Relaxed surfaces of Sc2C3Be3 (P63/mmc)

Miller indices refer to the conventional cell with roughly a = 3.2 Å, c = 16.1 Å. A slab's termination, or an adsorbate's site, needn't be the most stable one. Unless it was free, the lattice is the bulk crystal's, which may come from another functional.

A (0001) slab (6 Be, 6 C and 4 Sc atoms), relaxed in r2SCAN:
16
Lattice="3.2043 0 0 -1.6022 2.775 0 0 0 30.8182" pbc="T T F"
Be 0 1.85 7.597
C 1.602 0.925 8.052
Sc 0 0 9.317
Be 1.602 0.925 11.111
C 0 1.85 11.116
Sc 0 0 12.93
C 1.602 0.925 14.175
Be 0 1.85 14.779
Be 1.602 0.925 16.039
C 0 1.85 16.643
Sc 0 0 17.888
C 1.602 0.925 19.702
Be 0 1.85 19.707
Sc 0 0 21.501
C 0 1.85 22.766
Be 1.602 0.925 23.221
